Relaxed surfaces of Li6VO5Cl (F-43m)

Miller indices refer to the conventional cell with roughly a = 8.4 Å. A slab's termination, or an adsorbate's site, needn't be the most stable one. Unless it was free, the lattice is the bulk crystal's, which may come from another functional.

A (110) slab (4 Cl, 24 Li, 20 O and 4 V atoms), relaxed in r2SCAN:
52
Lattice="5.9327 0 0 0 8.3901 0 0 0 26.2425" pbc="T T F"
O 0 3.083 7.294
Li 1.384 1.919 7.726
Li 4.549 1.919 7.726
Cl 0 0.113 8.646
Li 2.966 4.103 8.643
V 0 4.211 8.584
O 2.966 2.053 8.743
O 1.408 5.145 8.651
O 4.525 5.145 8.651
Li 2.966 0.176 8.842
O 0 3.24 10.034
Li 1.372 6.282 10.157
Li 4.56 6.282 10.157
Li 1.633 2.308 10.268
Li 4.3 2.308 10.268
O 2.966 7.389 10.276
Li 0 8.276 11.502
Cl 2.966 4.074 11.61
Li 0 4.357 11.575
O 0 6.318 11.589
O 1.583 0.981 11.682
O 4.35 0.981 11.682
V 2.966 8.378 11.675
Li 1.359 6.32 12.992
Li 4.573 6.32 12.992
O 2.966 7.4 13.066
O 0 3.205 13.176
Li 1.607 2.125 13.251
Li 4.326 2.125 13.251
V 0 4.183 14.567
O 1.384 5.176 14.561
O 4.549 5.176 14.561
Cl 0 8.269 14.633
Li 2.966 0.162 14.667
O 2.966 2.123 14.653
Li 2.966 4.081 14.741
O 0 3.194 15.967
Li 1.334 6.503 15.974
Li 4.599 6.503 15.974
Li 1.594 2.087 16.085
Li 4.339 2.087 16.085
O 2.966 7.435 16.208
Li 0 4.371 17.4
O 0 6.248 17.499
O 1.559 0.95 17.591
O 4.374 0.95 17.591
Cl 2.966 4.308 17.597
Li 0 8.299 17.6
V 2.966 0.016 17.659
Li 1.582 6.114 18.517
Li 4.351 6.114 18.517
O 2.966 7.278 18.949

A (111) slab (3 Cl, 18 Li, 15 O and 3 V atoms), relaxed in r2SCAN with the first 13 atoms held:
39
Lattice="5.9327 0 0 -2.9664 5.1379 0 0 0 27.2383" pbc="T T F"
O 2.966 0.106 12.124
O 1.575 2.516 12.124
O 4.358 2.516 12.124
V 2.966 1.713 12.692
Li 0 1.601 12.771
Li -1.58 4.337 12.771
Li 1.58 4.337 12.771
O 0 0 13.903
O 2.966 1.713 14.397
Li 1.387 0.801 15.035
Li 4.546 0.801 15.035
Li 2.966 3.537 15.035
Cl 0 3.425 15.114
O -0.08 1.808 7.449
O 1.447 4.17 7.453
O -1.363 4.312 7.452
Li 4.339 0.842 7.862
Li 1.525 0.968 7.86
Li 3.04 3.343 7.866
V 0.001 3.429 7.923
O 2.967 1.716 9.048
O 0 3.426 9.67
Li 2.626 0.097 10.117
Li 4.538 2.229 10.118
Li 1.735 2.817 10.118
Cl 0.001 0.001 10.639
O 4.513 0.818 17.002
O 1.372 0.884 17.022
O 3.002 3.561 17.008
Li -1.25 2.7 17.19
Li 1.288 2.768 17.181
Li -0.036 5.052 17.492
V -0.01 0.04 17.55
O -0.002 3.423 18.624
O 0.008 0.02 19.286
Li 0.502 1.827 19.561
Li -1.629 3.737 19.577
Li 1.419 4.127 19.693
Cl 2.695 2.124 20.354

A (331) slab (6 Cl, 36 Li, 30 O and 6 V atoms), relaxed in r2SCAN with the first 36 atoms held:
78
Lattice="5.9327 0 0 2.9664 12.9301 0 0 0 27.1439" pbc="T T F"
O 5.933 12.334 11.13
Cl 2.966 4.764 11.296
Li 5.933 4.896 11.265
Li 4.353 11.251 11.39
Li 7.512 11.251 11.39
O 2.966 8.208 11.914
O 1.575 1.638 12.033
O 4.358 1.638 12.033
Li 4.546 7.123 12.165
Li 7.319 7.123 12.165
Li 5.933 0.548 12.29
V 2.966 0.681 12.258
O 2.966 11.569 12.74
O 5.933 4.167 13.054
Cl 5.933 9.527 13.221
Li 2.966 9.66 13.19
Li 1.58 3.085 13.315
Li 4.353 3.085 13.315
O 2.966 0.042 13.839
O 4.541 6.402 13.958
O 7.324 6.402 13.958
Li 4.353 11.887 14.089
Li 7.512 11.887 14.089
Li 2.966 5.311 14.215
V 5.933 5.444 14.183
O 2.966 3.403 14.665
O 2.966 8.931 14.979
Cl 5.933 1.361 15.146
Li 2.966 1.494 15.114
Li 4.546 7.848 15.24
Li 7.319 7.848 15.24
O 5.933 4.806 15.764
O 4.358 11.166 15.882
O 7.507 11.166 15.882
Li 1.58 3.721 16.014
Li 4.353 3.721 16.014
O 5.933 2.708 7.357
Li 1.385 1.646 7.958
Li 4.547 1.646 7.958
O 1.402 5.013 8.23
O 4.53 5.013 8.23
Li 2.966 4.014 8.298
V 5.933 4.094 8.373
O 2.966 1.996 8.938
Cl 5.933 0.127 9.316
O 2.966 7.557 9.257
Li 2.966 0.164 9.425
Li 4.476 6.449 9.476
Li 7.39 6.449 9.476
O 5.933 3.47 10.011
O 4.381 9.817 10.198
O 7.485 9.817 10.198
Li 1.621 2.578 10.32
Li 4.312 2.578 10.32
V 2.966 8.882 10.304
Li 5.933 8.756 10.371
O 5.933 6.789 10.858
Li 5.933 10.05 15.803
V 2.966 10.218 16.092
O 5.933 8.139 16.609
O 2.966 0.823 16.918
Li 4.29 12.841 16.87
Li 7.575 12.841 16.87
Li 5.933 6.229 16.966
Cl 2.966 6.471 17.245
Li 4.457 8.392 17.745
Li 7.409 8.392 17.745
O 2.966 9.581 17.709
O 1.562 3.027 17.79
O 4.371 3.027 17.79
Li 5.933 2.029 18.033
V 2.966 2.134 18.076
O 5.933 0.01 18.421
Li 2.966 11.119 18.75
Cl 5.933 11.008 19.317
Li 1.589 0.116 19.461
Li 4.343 0.116 19.461
O 2.966 1.358 19.606

A (211) slab (6 Cl, 36 Li, 30 O and 6 V atoms), relaxed in r2SCAN with the first 39 atoms held:
78
Lattice="5.9327 0 0 0 14.5322 0 0 0 25.6393" pbc="T T F"
Li 1.58 2.343 10.597
Li 4.353 2.343 10.597
O 1.392 7.834 10.705
O 4.541 7.834 10.705
Li 1.387 9.767 10.708
Li 4.546 9.767 10.708
Li 2.966 0.079 11.397
O 2.966 12.678 11.403
Cl 0 0 11.509
O 0 5.562 11.509
V 0 7.266 11.509
O 0 10.899 11.509
Li 2.966 7.187 11.62
Li 1.387 12.031 12.309
Li 4.546 12.031 12.309
O 1.575 2.99 12.418
O 4.358 2.99 12.418
Li 1.58 4.923 12.421
Li 4.353 4.923 12.421
O 0 7.834 13.116
Li 0 9.767 13.11
O 2.966 0.718 13.221
V 2.966 2.422 13.221
O 2.966 6.055 13.221
Cl 2.966 9.688 13.221
Li 0 2.343 13.333
Li 1.58 7.187 14.022
Li 4.353 7.187 14.022
Li 1.387 0.079 14.133
Li 4.546 0.079 14.133
O 1.392 12.678 14.131
O 4.541 12.678 14.131
O 2.966 2.99 14.828
Li 2.966 4.923 14.823
O 0 1.211 14.934
Cl 0 4.844 14.934
O 0 10.406 14.934
V 0 12.11 14.934
Li 2.966 12.031 15.045
O 1.409 3.086 7.365
O 4.524 3.086 7.365
Li 1.303 4.902 7.538
Li 4.63 4.902 7.538
Li 2.966 2.29 8.106
V 0 2.442 8.081
O 0 0.766 8.152
O 0 5.997 8.275
Li 1.33 7.014 8.989
Li 4.603 7.014 8.989
Li 1.505 0.041 9.073
Li 4.427 0.041 9.073
O 1.568 12.691 9.055
O 4.364 12.691 9.055
Cl 2.966 5.323 9.319
O 0 3.005 9.741
O 2.966 1.265 9.8
Li 0 4.829 9.788
O 2.966 10.349 9.84
V 2.966 12.069 9.77
Li 0 12.185 9.952
Li 1.428 2.31 15.689
Li 4.505 2.31 15.689
O 1.569 7.747 15.817
O 4.364 7.747 15.817
Li 1.603 9.614 15.761
Li 4.33 9.614 15.761
Li 0 6.904 16.317
Li 0 0.057 16.43
O 0 12.719 16.549
Cl 2.966 0.335 16.569
O 2.966 5.465 16.633
O 2.966 10.857 16.648
V 2.966 7.132 16.697
Li 1.447 11.69 17.405
Li 4.486 11.69 17.405
O 2.966 7.77 18.232
Li 2.966 9.582 18.179
Cl 0 10.223 18.456
